Relaxed structures from a DFT study of SiMe2(NMe2)2 adsorbed on bare monoclinic HfO2(-111)

They can include metastable forms and reference structures, such as a clean host or a free molecule. Learned potentials proposed many of the starting structures, and made any amorphous part.

A slab (C6H18Hf36N2O72Si), relaxed in r2SCAN+rVV10 with the first 36 atoms held:
135
Lattice="11.8704 0 0 -4.9449 11.0328 0 0 0 30" pbc="T T F"
O 7.925 3.174 5
O 2.319 6.852 5
O -3.286 10.529 5
O 10.59 0.415 5.448
O 4.985 4.093 5.448
O -0.62 7.771 5.448
O 4.385 0.5 5.553
O -1.22 4.177 5.553
O 5.045 7.855 5.553
O 8.164 0.628 5.949
Hf 9.442 2.306 5.904
O 2.559 4.306 5.949
Hf 3.837 5.984 5.904
O -3.046 7.983 5.949
Hf -1.768 9.662 5.904
O 1.771 1.988 6.135
O 8.036 5.665 6.135
O 2.431 9.343 6.135
Hf 3.791 2.556 6.16
Hf -1.815 6.234 6.16
Hf 4.451 9.911 6.16
Hf 6.25 0.095 6.445
Hf 0.579 0.316 6.425
Hf 0.645 3.773 6.445
Hf 6.844 3.994 6.425
Hf 6.91 7.45 6.445
Hf 1.239 7.671 6.425
O 5.826 2.099 6.943
O 0.221 5.776 6.943
O 6.486 9.454 6.943
O -0.571 2.208 7.154
O 5.695 5.886 7.154
O 0.089 9.564 7.154
O 8.513 3.061 7.492
O 2.908 6.738 7.492
O -2.697 10.416 7.492
O 3.729 2.883 8.136
O -1.87 6.558 8.131
O 4.4 10.248 8.127
O 6.628 0.18 8.503
O 1.037 3.856 8.499
O 7.297 7.532 8.496
O 0.23 0.261 8.735
O 6.491 3.943 8.726
O 0.884 7.617 8.738
Hf -0.11 5.696 9.03
Hf 6.147 9.376 9.029
Hf 5.473 2.034 9.051
O 4.218 0.425 9.238
O -1.389 4.108 9.194
O 4.875 7.787 9.195
Hf -0.284 2.24 9.262
Hf 5.975 5.914 9.269
Hf 0.371 9.596 9.303
Hf 8.542 3.536 9.49
Hf 2.93 7.218 9.494
Hf -2.667 10.88 9.502
O 9.649 1.668 9.57
O 4.034 5.358 9.562
O -1.583 9.018 9.552
Hf 8.37 0.078 9.729
Hf -2.837 7.425 9.735
Hf 2.787 3.758 9.765
O 8.023 5.507 10.047
O 2.425 9.198 10.036
O 1.762 1.831 10.056
O 7.233 1.925 10.26
O 1.617 5.596 10.285
O -3.993 9.267 10.28
O -1.08 6.565 10.643
O 5.173 10.231 10.638
O 4.523 2.92 10.655
O -0.267 2.725 11.268
O 5.996 6.39 11.281
O 0.342 9.948 11.328
O 8.824 3.56 11.617
O 3.21 7.248 11.614
O -2.389 10.906 11.639
O -3.185 7.343 11.821
O 3.083 11.03 11.815
O 2.435 3.69 11.855
Hf 1.402 1.768 12.291
Hf 7.594 1.996 12.308
Hf 7.673 5.452 12.329
Hf 2.003 5.687 12.339
Hf 2.052 9.133 12.334
Hf -3.603 9.341 12.324
O 0.207 0.104 12.61
O 6.49 3.779 12.639
Hf -1.14 6.886 12.611
Hf 5.116 10.573 12.602
O 5.645 1.426 12.662
Hf 4.466 3.204 12.704
O 0.886 7.453 12.724
O 0.085 5.132 12.832
O 6.36 8.825 12.849
Hf -1.196 3.462 12.856
Hf 5.066 7.154 12.86
Hf -0.559 10.831 12.968
O 9.462 1.588 13.223
O -1.736 8.899 13.233
O 3.212 1.688 13.3
O 3.849 5.317 13.267
O -2.347 5.352 13.33
O 3.934 9.033 13.321
O 0.317 2.571 13.758
O 6.594 6.278 13.77
O 1.071 10.02 13.782
H 7.225 2.788 14.769
H 6.506 1.146 14.947
H 1.709 0.386 14.974
N 5.159 2.784 15.193
H 5.968 4.738 15.223
H -2.713 9.721 15.217
C 6.498 2.173 15.319
H 1.83 2.897 15.259
N 3.778 0.101 15.436
C -2.6 10.753 15.559
H 4.287 4.651 15.717
H -0.515 9.158 15.716
C 5.247 4.146 15.79
Si 3.951 1.792 16.081
C 2.351 2.717 16.201
C -0.393 10.126 16.203
H 0.667 10.362 16.184
H 6.843 2.178 16.36
H -2.94 10.792 16.602
H 2.541 3.672 16.696
H 1.66 2.168 16.845
H 5.564 4.104 16.84
H -0.746 10.053 17.237
C 4.56 1.611 17.847
H 5.516 1.099 17.96
H 4.645 2.594 18.314
H 3.822 1.051 18.427

A slab (C6H18Hf36N2O72Si), relaxed in r2SCAN+rVV10 with the first 36 atoms held:
135
Lattice="11.8704 0 0 -4.9449 11.0328 0 0 0 30" pbc="T T F"
O 7.925 3.174 5
O 2.319 6.852 5
O -3.286 10.529 5
O 10.59 0.415 5.448
O 4.985 4.093 5.448
O -0.62 7.771 5.448
O 4.385 0.5 5.553
O -1.22 4.177 5.553
O 5.045 7.855 5.553
O 8.164 0.628 5.949
Hf 9.442 2.306 5.904
O 2.559 4.306 5.949
Hf 3.837 5.984 5.904
O -3.046 7.983 5.949
Hf -1.768 9.662 5.904
O 1.771 1.988 6.135
O 8.036 5.665 6.135
O 2.431 9.343 6.135
Hf 3.791 2.556 6.16
Hf -1.815 6.234 6.16
Hf 4.451 9.911 6.16
Hf 6.25 0.095 6.445
Hf 0.579 0.316 6.425
Hf 0.645 3.773 6.445
Hf 6.844 3.994 6.425
Hf 6.91 7.45 6.445
Hf 1.239 7.671 6.425
O 5.826 2.099 6.943
O 0.221 5.776 6.943
O 6.486 9.454 6.943
O -0.571 2.208 7.154
O 5.695 5.886 7.154
O 0.089 9.564 7.154
O 8.513 3.061 7.492
O 2.908 6.738 7.492
O -2.697 10.416 7.492
O 3.735 2.884 8.13
O -1.874 6.579 8.134
O 4.404 10.253 8.121
O 6.63 0.185 8.497
O 1.033 3.855 8.495
O 7.303 7.533 8.5
O 0.228 0.26 8.737
O 6.496 3.944 8.729
O 0.884 7.621 8.736
Hf 5.483 2.018 9.03
Hf -0.128 5.708 9.027
Hf 6.166 9.374 9.039
O 4.214 0.426 9.227
O -1.394 4.11 9.178
O 4.879 7.781 9.189
Hf -0.285 2.238 9.266
Hf 5.98 5.916 9.266
Hf 0.369 9.602 9.302
Hf 8.541 3.546 9.496
Hf 2.935 7.216 9.484
Hf -2.676 10.864 9.521
O 9.649 1.677 9.586
O 4.035 5.345 9.561
O -1.569 9.021 9.571
Hf 8.375 0.083 9.716
Hf 2.766 3.76 9.731
Hf -2.85 7.45 9.77
O 1.769 1.822 10.048
O 2.43 9.197 10.024
O 8.033 5.518 10.059
O 7.219 1.928 10.273
O 1.613 5.599 10.272
O -3.982 9.278 10.304
O 4.522 2.894 10.636
O -1.092 6.561 10.645
O 5.146 10.216 10.608
O -0.241 2.775 11.257
O 6.002 6.373 11.272
O 0.382 10.022 11.319
O 8.829 3.571 11.622
O 3.228 7.238 11.599
O -2.36 10.916 11.689
O 8.045 0.01 11.804
O 2.43 3.682 11.814
O -3.185 7.376 11.867
Hf 1.426 1.776 12.285
Hf 7.606 2 12.321
Hf 7.684 5.462 12.34
Hf 2.007 5.679 12.322
Hf 2.091 9.127 12.29
O 0.177 0.142 12.444
Hf -3.574 9.387 12.461
Hf 4.468 3.23 12.598
O 6.49 3.795 12.639
Hf -1.122 6.893 12.607
Hf 5.121 10.578 12.565
O 0.906 7.457 12.67
Hf 5.066 7.156 12.832
O 6.347 8.822 12.76
O 5.693 1.485 12.861
Hf -1.185 3.468 12.851
O 0.108 5.135 12.863
Hf -0.511 10.811 13.001
O 9.466 1.603 13.228
O 3.861 5.278 13.227
O -1.626 8.881 13.204
O 3.258 1.723 13.331
O -2.334 5.359 13.338
O 3.946 9.026 13.308
O 1.151 10.014 13.746
O 0.314 2.543 13.751
O 6.576 6.283 13.77
H 7.441 7.904 14.75
H 11.594 0.465 14.886
H 5.985 9.813 14.889
N -3.783 9.93 15.021
H 1.864 2.184 15.346
C 6.739 10.492 15.302
H -2.802 8.077 15.41
C -3.807 8.492 15.428
N -0.947 10.67 15.483
H 5.867 0.577 15.64
H 4.488 1.7 15.599
H 0.663 9.328 15.611
H -0.915 8.553 15.653
C 4.847 0.749 15.988
C -0.347 9.41 16.005
Si -2.629 10.848 16.07
C 1.86 1.598 16.26
H 7.653 8.373 16.436
H 6.534 10.536 16.38
H 0.86 1.678 16.692
H 2.556 2.041 16.978
H 4.852 0.788 17.085
H -0.328 9.413 17.099
C -2.738 10.127 17.797
H -2.507 9.067 17.877
H -3.739 10.286 18.205
H -2.045 10.669 18.448

A slab (C6H18Hf36N2O72Si), relaxed in r2SCAN+rVV10 with the first 36 atoms held:
135
Lattice="11.8704 0 0 -4.9449 11.0328 0 0 0 30" pbc="T T F"
O 7.925 3.174 5
O 2.319 6.852 5
O -3.286 10.529 5
O 10.59 0.415 5.448
O 4.985 4.093 5.448
O -0.62 7.771 5.448
O 4.385 0.5 5.553
O -1.22 4.177 5.553
O 5.045 7.855 5.553
O 8.164 0.628 5.949
Hf 9.442 2.306 5.904
O 2.559 4.306 5.949
Hf 3.837 5.984 5.904
O -3.046 7.983 5.949
Hf -1.768 9.662 5.904
O 1.771 1.988 6.135
O 8.036 5.665 6.135
O 2.431 9.343 6.135
Hf 3.791 2.556 6.16
Hf -1.815 6.234 6.16
Hf 4.451 9.911 6.16
Hf 6.25 0.095 6.445
Hf 0.579 0.316 6.425
Hf 0.645 3.773 6.445
Hf 6.844 3.994 6.425
Hf 6.91 7.45 6.445
Hf 1.239 7.671 6.425
O 5.826 2.099 6.943
O 0.221 5.776 6.943
O 6.486 9.454 6.943
O -0.571 2.208 7.154
O 5.695 5.886 7.154
O 0.089 9.564 7.154
O 8.513 3.061 7.492
O 2.908 6.738 7.492
O -2.697 10.416 7.492
O 3.739 2.883 8.129
O -1.871 6.588 8.131
O 4.395 10.251 8.138
O 6.64 0.177 8.499
O 1.033 3.851 8.494
O 7.295 7.541 8.5
O 0.229 0.26 8.736
O 6.493 3.937 8.735
O 0.889 7.623 8.731
Hf 5.488 2.009 9.03
Hf -0.128 5.707 9.024
Hf 6.145 9.387 9.069
O 4.205 0.428 9.206
O -1.389 4.111 9.183
O 4.874 7.783 9.202
Hf -0.286 2.234 9.264
Hf 5.98 5.915 9.259
Hf 0.378 9.601 9.264
Hf 8.542 3.542 9.485
Hf 2.935 7.212 9.492
Hf -2.684 10.865 9.518
O 9.644 1.68 9.573
O 4.034 5.339 9.559
O -1.56 9.028 9.583
Hf 2.769 3.751 9.729
Hf 8.401 0.067 9.769
Hf -2.856 7.46 9.759
O 8.036 5.527 10.031
O 1.767 1.822 10.053
O 2.424 9.19 10.059
O 7.227 1.911 10.277
O 1.609 5.591 10.267
O -3.996 9.274 10.316
O 4.521 2.876 10.642
O -1.102 6.562 10.635
O 5.175 10.253 10.671
O -0.253 2.726 11.265
O 6 6.359 11.262
O 0.423 10.12 11.265
O 8.826 3.597 11.596
O 3.231 7.213 11.597
O -2.414 10.909 11.668
O 2.435 3.68 11.817
O 8.049 0.01 11.88
O -3.189 7.371 11.862
Hf 1.418 1.773 12.309
Hf 7.606 2.026 12.313
Hf 7.701 5.452 12.299
Hf 2.008 5.673 12.314
Hf 2.071 9.134 12.325
Hf -3.615 9.359 12.486
Hf 4.467 3.228 12.606
O 6.484 3.798 12.618
Hf -1.127 6.905 12.591
O 0.893 7.467 12.61
O 0.201 0.122 12.675
Hf 5.109 10.576 12.735
Hf -1.183 3.491 12.84
O 0.101 5.162 12.835
Hf 5.07 7.122 12.832
O 6.296 8.801 12.783
Hf -0.51 10.838 12.845
O 5.706 1.488 12.867
O 9.454 1.685 13.221
O 3.864 5.267 13.24
O -1.63 8.928 13.156
O 3.27 1.695 13.318
O -2.328 5.36 13.327
O 3.885 8.975 13.308
O 0.358 2.637 13.747
O 6.619 6.258 13.739
O 0.996 9.958 13.773
H 8.147 7.212 15.043
N -3.836 9.34 15.073
H -1.938 10.233 15.14
H 1.662 0.37 15.151
H 8.287 0.29 15.344
H -0.165 1.276 15.288
H 4.64 7.802 15.269
H -2.171 8.066 15.262
N 5.353 10.698 15.255
H 10.032 1.739 15.418
C -3.226 8.052 15.53
H 3.536 9.587 15.502
C -2.942 10.437 15.522
C 10.758 0.996 15.736
H 6.081 6.932 15.819
C 3.967 10.541 15.782
Si 6.424 9.422 15.911
C 5.475 7.82 15.975
H -3.29 7.934 16.619
H -2.853 10.485 16.612
H 10.817 1.014 16.829
H 3.946 10.667 16.871
H 5.012 7.766 16.965
C 6.762 9.815 17.717
H -4.533 10.717 17.915
H 7.276 8.976 18.194
H 5.801 9.921 18.228

A slab (C6H18Hf36N2O72Si), relaxed in r2SCAN+rVV10 with the first 36 atoms held:
135
Lattice="11.8704 0 0 -4.9449 11.0328 0 0 0 30" pbc="T T F"
O 7.925 3.174 5
O 2.319 6.852 5
O -3.286 10.529 5
O 10.59 0.415 5.448
O 4.985 4.093 5.448
O -0.62 7.771 5.448
O 4.385 0.5 5.553
O -1.22 4.177 5.553
O 5.045 7.855 5.553
O 8.164 0.628 5.949
Hf 9.442 2.306 5.904
O 2.559 4.306 5.949
Hf 3.837 5.984 5.904
O -3.046 7.983 5.949
Hf -1.768 9.662 5.904
O 1.771 1.988 6.135
O 8.036 5.665 6.135
O 2.431 9.343 6.135
Hf 3.791 2.556 6.16
Hf -1.815 6.234 6.16
Hf 4.451 9.911 6.16
Hf 6.25 0.095 6.445
Hf 0.579 0.316 6.425
Hf 0.645 3.773 6.445
Hf 6.844 3.994 6.425
Hf 6.91 7.45 6.445
Hf 1.239 7.671 6.425
O 5.826 2.099 6.943
O 0.221 5.776 6.943
O 6.486 9.454 6.943
O -0.571 2.208 7.154
O 5.695 5.886 7.154
O 0.089 9.564 7.154
O 8.513 3.061 7.492
O 2.908 6.738 7.492
O -2.697 10.416 7.492
O 3.733 2.876 8.126
O -1.869 6.566 8.129
O 4.393 10.252 8.132
O 6.638 0.174 8.502
O 1.025 3.861 8.491
O 7.296 7.53 8.497
O 0.227 0.262 8.729
O 6.491 3.934 8.736
O 0.89 7.629 8.735
Hf 5.506 2.019 9.04
Hf -0.124 5.697 9.029
Hf 6.142 9.381 9.023
O 4.23 0.423 9.248
O -1.402 4.111 9.21
O 4.88 7.785 9.203
Hf -0.286 2.24 9.257
Hf 5.981 5.912 9.271
Hf 0.369 9.599 9.318
Hf 8.524 3.512 9.528
Hf 2.933 7.216 9.482
Hf -2.666 10.889 9.496
O 9.651 1.671 9.576
O 4.032 5.358 9.558
O -1.577 9.022 9.564
Hf 2.764 3.764 9.722
Hf -2.84 7.425 9.735
Hf 8.366 0.102 9.756
O 1.77 1.832 10.032
O 8.028 5.5 10.046
O 2.434 9.199 10.059
O 7.215 1.901 10.31
O 1.613 5.614 10.267
O -3.986 9.276 10.27
O 4.515 2.922 10.605
O -1.074 6.581 10.637
O 5.183 10.243 10.631
O -0.224 2.766 11.242
O 5.995 6.361 11.287
O 0.378 9.944 11.364
O 3.2 7.26 11.607
O -2.366 10.921 11.632
O 8.78 3.551 11.666
O 2.429 3.707 11.802
O -3.192 7.332 11.814
O 3.09 11.018 11.846
Hf 1.396 1.795 12.311
Hf 7.677 5.425 12.338
Hf 2.004 5.693 12.327
Hf 2.108 9.1 12.284
Hf -3.593 9.336 12.309
Hf 7.609 1.932 12.495
O 0.246 0.1 12.617
Hf 4.459 3.235 12.561
Hf -1.137 6.898 12.602
Hf 5.158 10.568 12.588
O 5.606 1.447 12.727
O 6.466 3.761 12.663
Hf -1.183 3.481 12.818
O 0.097 5.161 12.795
O 0.9 7.486 12.758
O 6.382 8.811 12.842
Hf 5.091 7.128 12.879
Hf -0.615 10.879 12.941
O 9.637 1.583 13.043
O 3.862 5.297 13.225
O -1.734 8.913 13.18
O 3.23 1.732 13.266
O -2.329 5.364 13.322
O 3.954 9.008 13.3
O 0.33 2.615 13.751
O 6.601 6.256 13.78
O 1.175 10.094 13.825
N 7.494 1.097 14.862
H 7.98 3.17 14.934
H 4.119 10.702 15.036
H 6.268 2.812 15.201
H 9.57 1.363 15.275
N -0.622 10.884 15.265
C 7.278 2.456 15.401
H -0.679 8.763 15.373
H 2.862 8.842 15.428
C 8.778 0.639 15.457
Si 1.295 10.805 15.49
H 2.54 0.947 15.584
H 4.006 1.911 15.689
H -2.216 9.556 15.714
C 3.577 0.94 15.929
C -1.135 9.624 15.854
C 2.106 9.208 16.125
H 1.345 8.425 16.191
H 8.68 0.495 16.537
H 7.459 2.517 16.477
H -0.926 9.592 16.93
H 3.583 0.814 17.013
H 2.552 9.308 17.115
C 6.104 0.562 17.272
H 5.659 1.551 17.38
H 7.082 0.597 17.757
H 0.561 10.911 17.884

A slab (C6H18Hf36N2O72Si), relaxed in r2SCAN+rVV10 with the first 36 atoms held:
135
Lattice="11.8704 0 0 -4.9449 11.0328 0 0 0 30" pbc="T T F"
O 7.925 3.174 5
O 2.319 6.852 5
O -3.286 10.529 5
O 10.59 0.415 5.448
O 4.985 4.093 5.448
O -0.62 7.771 5.448
O 4.385 0.5 5.553
O -1.22 4.177 5.553
O 5.045 7.855 5.553
O 8.164 0.628 5.949
Hf 9.442 2.306 5.904
O 2.559 4.306 5.949
Hf 3.837 5.984 5.904
O -3.046 7.983 5.949
Hf -1.768 9.662 5.904
O 1.771 1.988 6.135
O 8.036 5.665 6.135
O 2.431 9.343 6.135
Hf 3.791 2.556 6.16
Hf -1.815 6.234 6.16
Hf 4.451 9.911 6.16
Hf 6.25 0.095 6.445
Hf 0.579 0.316 6.425
Hf 0.645 3.773 6.445
Hf 6.844 3.994 6.425
Hf 6.91 7.45 6.445
Hf 1.239 7.671 6.425
O 5.826 2.099 6.943
O 0.221 5.776 6.943
O 6.486 9.454 6.943
O -0.571 2.208 7.154
O 5.695 5.886 7.154
O 0.089 9.564 7.154
O 8.513 3.061 7.492
O 2.908 6.738 7.492
O -2.697 10.416 7.492
O 3.739 2.889 8.13
O -1.874 6.585 8.13
O 4.396 10.251 8.127
O 6.636 0.178 8.502
O 1.035 3.861 8.492
O 7.302 7.535 8.501
O 0.218 0.263 8.732
O 6.495 3.945 8.733
O 0.892 7.632 8.739
Hf 5.487 2.018 9.03
Hf -0.123 5.708 9.014
Hf 6.168 9.375 9.041
O 4.213 0.427 9.219
O -1.396 4.109 9.169
O 4.879 7.781 9.18
Hf -0.286 2.244 9.264
Hf 5.985 5.922 9.277
Hf 0.357 9.616 9.32
Hf 8.539 3.549 9.5
Hf 2.942 7.207 9.475
Hf -2.692 10.873 9.505
O 9.647 1.673 9.591
O 4.044 5.348 9.578
O -1.564 9.028 9.576
Hf 8.379 0.09 9.725
Hf 2.769 3.756 9.731
Hf -2.855 7.46 9.777
O 1.76 1.836 10.032
O 8.027 5.521 10.056
O 2.423 9.187 10.06
O 7.217 1.922 10.277
O 1.626 5.606 10.265
O -3.983 9.287 10.294
O 4.529 2.885 10.638
O -1.098 6.544 10.612
O 5.14 10.2 10.625
O -0.247 2.783 11.252
O 6.011 6.418 11.291
O 0.436 10.09 11.36
O 8.818 3.57 11.616
O 3.249 7.271 11.599
O -2.347 10.947 11.622
O 8.032 0.004 11.823
O 2.444 3.688 11.81
O -3.2 7.357 11.868
Hf 2.13 9.083 12.226
Hf 1.4 1.802 12.296
Hf 7.588 1.993 12.327
Hf 7.7 5.468 12.346
Hf 2.039 5.679 12.316
O 0.179 0.157 12.42
Hf -3.542 9.4 12.495
Hf 4.485 3.225 12.6
O 6.488 3.789 12.637
Hf -1.087 6.853 12.558
O 0.95 7.46 12.646
Hf 5.137 10.602 12.574
O 0.143 5.126 12.827
O 5.693 1.442 12.91
Hf -1.195 3.476 12.853
Hf 5.111 7.174 12.884
O -1.43 8.825 12.86
O 6.364 8.879 12.915
Hf -0.706 10.824 12.941
O 9.473 1.606 13.208
O 3.891 5.286 13.216
O 3.265 1.724 13.289
O -2.316 5.336 13.33
O 3.912 9.053 13.302
O 0.317 2.588 13.747
O 6.615 6.289 13.789
O 1.06 9.946 13.914
N -2.709 10.248 14.42
H -3.491 8.187 14.465
H 1.774 1.215 14.962
C -2.877 8.92 15.046
H -1.932 8.405 15.235
C 1.598 0.201 15.303
H 1.314 6.301 15.286
H 3.857 10.781 15.327
H 0.509 0.065 15.373
H 3.664 6.955 15.477
Si 1.54 9.824 15.496
H 7.587 0.981 15.65
H 0.056 7.494 15.632
C 1.044 7.143 15.943
N 2.014 8.213 15.868
C 2.942 10.988 15.881
H -3.43 9.003 15.984
H 4.069 8.582 16.062
H 4.643 0.295 16.207
C 3.355 7.766 16.16
H 2.008 0.123 16.318
H -0.762 9.653 16.489
C 0.075 10.35 16.527
H 3.183 10.956 16.947
H 0.951 6.738 16.96
H 3.435 7.355 17.176
H 0.375 10.448 17.574

A slab (C6H18Hf36N2O72Si), relaxed in r2SCAN+rVV10 with the first 36 atoms held:
135
Lattice="11.8704 0 0 -4.9449 11.0328 0 0 0 30" pbc="T T F"
O 7.925 3.174 5
O 2.319 6.852 5
O -3.286 10.529 5
O 10.59 0.415 5.448
O 4.985 4.093 5.448
O -0.62 7.771 5.448
O 4.385 0.5 5.553
O -1.22 4.177 5.553
O 5.045 7.855 5.553
O 8.164 0.628 5.949
Hf 9.442 2.306 5.904
O 2.559 4.306 5.949
Hf 3.837 5.984 5.904
O -3.046 7.983 5.949
Hf -1.768 9.662 5.904
O 1.771 1.988 6.135
O 8.036 5.665 6.135
O 2.431 9.343 6.135
Hf 3.791 2.556 6.16
Hf -1.815 6.234 6.16
Hf 4.451 9.911 6.16
Hf 6.25 0.095 6.445
Hf 0.579 0.316 6.425
Hf 0.645 3.773 6.445
Hf 6.844 3.994 6.425
Hf 6.91 7.45 6.445
Hf 1.239 7.671 6.425
O 5.826 2.099 6.943
O 0.221 5.776 6.943
O 6.486 9.454 6.943
O -0.571 2.208 7.154
O 5.695 5.886 7.154
O 0.089 9.564 7.154
O 8.513 3.061 7.492
O 2.908 6.738 7.492
O -2.697 10.416 7.492
O 3.733 2.878 8.133
O -1.875 6.572 8.134
O 4.39 10.253 8.118
O 6.634 0.186 8.493
O 1.031 3.847 8.506
O 7.295 7.512 8.491
O 0.226 0.281 8.729
O 6.495 3.94 8.73
O 0.893 7.619 8.732
Hf 5.481 2.012 9.031
Hf -0.126 5.711 9.024
Hf 6.17 9.377 9.037
O 4.214 0.424 9.222
O -1.384 4.107 9.226
O 4.884 7.784 9.216
Hf -0.295 2.245 9.308
Hf 5.985 5.913 9.265
Hf 0.383 9.598 9.273
Hf 8.536 3.545 9.491
O 4.029 5.341 9.547
Hf 2.941 7.216 9.493
Hf -2.686 10.838 9.503
O 9.636 1.689 9.578
O -1.543 9.021 9.574
Hf 8.374 0.08 9.724
Hf 2.774 3.763 9.731
Hf -2.859 7.468 9.77
O 2.437 9.191 10.04
O 1.773 1.809 10.065
O 8.033 5.521 10.059
O -3.975 9.277 10.221
O 7.221 1.93 10.283
O 1.614 5.592 10.278
O 4.529 2.894 10.643
O -1.08 6.574 10.632
O 5.16 10.277 10.587
O 5.962 6.299 11.28
O 0.451 10.1 11.277
O -0.248 2.683 11.362
O 8.847 3.571 11.63
O 3.228 7.229 11.614
O -2.387 10.916 11.667
O 8.054 0.004 11.832
O 2.424 3.651 11.819
O -3.188 7.383 11.854
Hf 1.497 1.682 12.218
Hf 7.614 1.997 12.328
Hf 7.653 5.489 12.332
Hf 2.012 5.652 12.321
Hf 2.089 9.124 12.347
O 6.273 8.794 12.544
O 0.182 0.142 12.566
Hf 4.483 3.225 12.608
Hf -1.114 6.908 12.58
O 0.916 7.432 12.647
Hf -3.591 9.351 12.587
Hf 5.133 10.551 12.556
O 6.509 3.789 12.675
Hf 5.063 7.167 12.836
O 5.715 1.476 12.85
Hf -1.298 3.519 12.902
O 0.108 5.094 12.891
Hf -0.497 10.803 12.866
O -1.524 8.894 13.077
O 9.485 1.634 13.244
O 3.862 5.243 13.223
O 3.282 1.693 13.327
O -2.348 5.373 13.265
O 3.924 9.032 13.342
O 6.596 6.337 13.77
O 1.03 9.954 13.782
O 0.473 2.527 13.864
N -3.761 9.393 14.68
H 6.316 10.505 14.82
H 1.591 5.277 15.192
H 6.149 8.774 15.249
H -1.95 8.491 15.26
C 6.822 9.645 15.29
Si 0.452 3.046 15.405
N -1.205 3.74 15.394
H -0.607 5.77 15.461
H 9.67 1.884 15.643
H 2.714 3.978 15.595
C -2.959 8.647 15.639
H 8.633 3.31 15.749
H -2.328 5.488 15.742
C 1.709 4.364 15.78
C -1.327 5.105 15.937
H -3.409 7.667 15.866
C 9.616 2.905 16.012
H 1.492 1.047 16.34
H 6.928 9.915 16.349
C 0.651 1.681 16.641
H -2.879 9.19 16.593
H -0.225 1.04 16.716
H 1.661 4.653 16.833
H -1.145 5.115 17.019
H 9.701 2.908 17.105
H 0.866 2.081 17.634
